Relaxed surfaces of SbNiSe (P213)

Miller indices refer to the conventional cell with roughly a = 6.1 Å. A slab's termination, or an adsorbate's site, needn't be the most stable one. Unless it was free, the lattice is the bulk crystal's, which may come from another functional.

A (100) slab (8 Ni, 8 Sb and 8 Se atoms), relaxed in r2SCAN:
24
Lattice="6.1013 0 0 0 6.1013 0 0 0 25.0076" pbc="T T F"
Sb 2.498 5.439 7.129
Se 5.466 0.683 7.213
Ni 1.485 1.505 8.038
Ni 4.678 4.694 8.146
Sb 3.838 2.292 8.536
Se 0.825 3.822 8.508
Sb 0.657 0.719 10.252
Se 3.732 5.36 10.263
Ni 4.433 1.483 11.011
Ni 1.499 4.523 10.955
Sb 5.284 3.8 11.734
Se 2.213 2.297 11.755
Se 5.264 0.754 13.252
Sb 2.234 5.352 13.273
Ni 1.382 1.567 13.996
Ni 4.55 4.629 14.053
Se 0.681 3.792 14.745
Sb 3.707 2.332 14.755
Sb 0.788 0.759 16.472
Se 3.876 5.33 16.5
Ni 1.628 4.458 16.862
Ni 4.536 1.545 16.97
Se 2.415 2.368 17.794
Sb 5.549 3.713 17.878

A (201) slab (16 Ni, 16 Sb and 16 Se atoms), relaxed in r2SCAN:
48
Lattice="6.1013 0 0 0 13.6429 0 0 0 25.1517" pbc="T T F"
Se 1.992 1.189 8.008
Sb 2.856 11.672 8.016
Se 3.63 4.458 8.23
Sb 4.715 7.886 8.182
Se 5.719 12.419 8.237
Ni 4.042 0.281 8.352
Ni 1.5 3.368 8.654
Sb 0.543 5.643 8.747
Se 0.808 9.21 8.843
Sb 5.23 2.447 8.87
Ni 4.807 10.372 8.919
Ni 1.5 13.09 9.756
Ni 4.435 6.055 9.978
Se 2.149 6.479 10.785
Sb 3.776 13.423 10.795
Se 3.698 9.853 10.863
Sb 2.3 3.106 10.973
Ni 1.474 8.815 11.115
Ni 4.603 2.141 11.345
Sb 0.682 11.27 11.353
Se 0.748 1.005 11.514
Sb 5.258 7.821 11.601
Se 5.28 4.457 11.675
Ni 4.471 11.532 12.48
Ni 1.42 4.84 12.671
Se 2.229 11.915 13.477
Se 3.798 1.723 13.638
Sb 2.207 8.55 13.551
Ni 1.553 0.588 13.807
Sb 3.733 5.102 13.799
Ni 4.525 7.557 14.036
Sb 5.351 13.266 14.179
Se 0.648 6.518 14.289
Sb 0.725 2.948 14.357
Se 5.2 9.892 14.367
Ni 1.385 10.317 15.174
Ni 4.551 3.281 15.395
Ni 1.757 6 16.233
Sb 2.18 0.282 16.282
Se 3.859 7.161 16.309
Sb 3.594 10.728 16.405
Ni 4.55 13.004 16.498
Ni 0.991 2.447 16.8
Se 2.668 3.952 16.914
Se 0.579 11.914 16.922
Sb 1.664 8.486 16.969
Se 5.042 1.54 17.143
Sb 5.907 4.699 17.136

A (211) slab (20 Ni, 20 Sb and 20 Se atoms), relaxed in r2SCAN with the first 24 atoms held:
60
Lattice="8.6285 0 0 0 10.5678 0 0 0 26.1829" pbc="T T F"
Sb 3.271 6.619 10.89
Se 1.068 9.251 10.876
Ni 0.067 4.376 11.454
Ni 4.314 4.376 11.57
Se 5.404 2.206 12.122
Sb 7.514 10.142 12.136
Sb 2.157 1.277 12.738
Se 2.157 3.949 12.738
Sb 0 6.619 12.697
Ni 6.404 7.898 12.699
Ni 2.157 8.008 12.738
Se 4.314 9.251 12.725
Sb 7.586 3.097 13.381
Se 5.382 5.729 13.367
Ni 4.382 0.853 13.945
Ni 0 0.853 14.061
Sb 3.2 6.619 14.627
Se 1.09 9.251 14.613
Se 6.471 0.427 15.229
Sb 4.314 3.097 15.188
Ni 2.09 4.376 15.19
Ni 6.471 4.486 15.229
Se 0 5.729 15.216
Sb 6.471 8.323 15.229
Sb 7.57 6.685 7.147
Se 5.649 8.589 7.08
Sb 0.086 3.414 7.652
Se 4.265 5.625 7.709
Sb 2.163 8.361 7.707
Se 2.23 0.381 7.86
Ni 6.407 4.535 7.917
Ni 2.218 4.634 8.112
Sb 7.597 10.057 8.234
Se 5.534 2.303 8.316
Ni 4.372 7.789 8.961
Ni 0.02 7.9 9.156
Sb 3.352 3.039 9.589
Se 1.055 5.781 9.705
Ni 6.518 0.938 10.144
Se 0.034 2.232 10.089
Sb 4.323 10.115 10.084
Ni 2.11 0.847 10.219
Sb 6.456 4.854 10.322
Se 6.485 7.511 10.319
Se 0.977 2.283 15.81
Sb 3.318 10.14 15.858
Ni 0.1 7.943 16.377
Ni 4.356 7.901 16.56
Ni 2.864 1.693 16.975
Sb 7.371 2.987 17.209
Se 5.357 5.681 17.176
Ni 7.744 5.475 17.448
Ni 3.891 3.869 17.467
Ni 6.407 0.646 17.572
Se 2.217 7.532 17.671
Sb 1.682 4.964 17.797
Sb 0.024 10.093 17.871
Se 4.536 1.895 18.446
Se 5.475 9.12 18.374
Sb 7.658 7.636 18.806
